Relaxed structures from a DFT study of Cu on Al's site paired with one Al vacancy in CuAl (C2/m)

They can include metastable forms and reference structures, such as a clean host or a free molecule. Learned potentials proposed many of the starting structures, and made any amorphous part.

A periodic cell (Al48Cu51), relaxed in r2SCAN:
99
Lattice="2.0673 10.164 5.6228 -2.0673 10.164 -5.6228 -11.975 0 -0.0005" pbc="T T T"
Al -6.619 10.167 -5.609
Cu -10.285 8.137 -4.391
Cu -5.885 8.173 -4.363
Cu -11.893 10.173 -4.265
Cu -4.258 10.175 -4.307
Cu -10.242 12.202 -4.338
Cu -5.911 12.192 -4.287
Al -2.052 6.103 -3.047
Cu -8.019 8.198 -2.996
Al -2.024 10.115 -3.038
Al -7.988 12.198 -3.017
Al -1.999 14.226 -3.034
Al -9.861 6.179 -2.886
Al -9.934 10.107 -2.86
Al -4.042 12.184 -2.812
Al -10.013 14.238 -2.818
Al -4.17 8.045 -2.74
Al -12.011 8.113 -2.586
Al -6.139 10.046 -2.634
Al -12.029 12.167 -2.6
Al -6.049 14.225 -2.593
Cu -2.153 4.059 -1.361
Cu -2.161 8.13 -1.368
Cu -9.777 4.065 -1.319
Cu -8.14 6.071 -1.282
Cu -9.772 8.134 -1.276
Cu -8.161 10.226 -1.294
Cu -3.813 10.153 -1.319
Cu -9.795 12.208 -1.299
Cu -2.15 12.211 -1.343
Cu -8.136 14.231 -1.337
Cu -3.797 14.238 -1.301
Cu -9.781 16.266 -1.273
Cu -2.144 16.262 -1.338
Cu -3.741 6.093 -1.222
Al -7.404 8.13 -0.18
Al -7.412 4.069 -0.052
Al -10.518 2.032 0.015
Cu -5.988 2.027 0
Al -1.458 2.029 -0.025
Cu -11.974 4.057 -0.002
Al -4.544 4.068 0.032
Al -10.534 6.101 -0.023
Cu -5.977 6.1 0.012
Al -1.433 6.096 -0.026
Al -4.546 8.125 0.031
Cu -0.004 8.138 0.001
Al -10.529 10.165 0.004
Cu -5.987 10.175 -0.006
Al -1.463 10.163 -0.041
Al -7.435 12.213 -0.001
Al -4.537 12.18 -0.006
Cu -0.002 12.205 -0.003
Al -10.517 14.234 0.039
Cu -5.982 14.232 0.012
Al -1.462 14.245 0.019
Al -7.423 16.268 -0.05
Cu -0.001 16.261 0.001
Al -10.532 18.294 0.026
Cu -5.986 18.289 0.017
Al -1.468 18.277 0.033
Cu -0.003 20.32 -0.003
Al -4.536 16.264 0.139
Cu -9.814 4.082 1.319
Cu -2.197 4.067 1.283
Cu -8.166 6.113 1.275
Cu -9.821 8.124 1.33
Cu -2.198 8.124 1.281
Cu -8.176 10.144 1.275
Cu -3.838 10.16 1.334
Cu -9.829 12.187 1.346
Cu -2.181 12.181 1.296
Cu -8.17 14.244 1.301
Cu -3.809 14.165 1.269
Cu -2.258 16.256 1.331
Cu -3.843 6.095 1.36
Cu -9.812 16.265 1.373
Al -5.932 6.097 2.604
Al 0.066 8.123 2.592
Al -5.927 10.174 2.592
Al 0.05 12.242 2.591
Al -5.847 14.305 2.615
Al -1.971 6.095 2.833
Al -7.926 8.128 2.78
Al -1.95 10.164 2.801
Al -7.93 12.209 2.799
Al -2.079 14.3 2.879
Al -9.959 6.101 3.024
Al -3.977 8.136 3.032
Al -9.97 10.174 3.023
Al -3.988 12.213 3.014
Al -9.95 14.274 3.034
Cu -6.064 8.136 4.266
Cu -1.731 8.12 4.319
Cu -0.086 10.145 4.298
Cu -7.717 10.158 4.334
Cu -6.069 12.188 4.281
Cu -1.732 12.196 4.323
Al -5.365 10.159 5.589
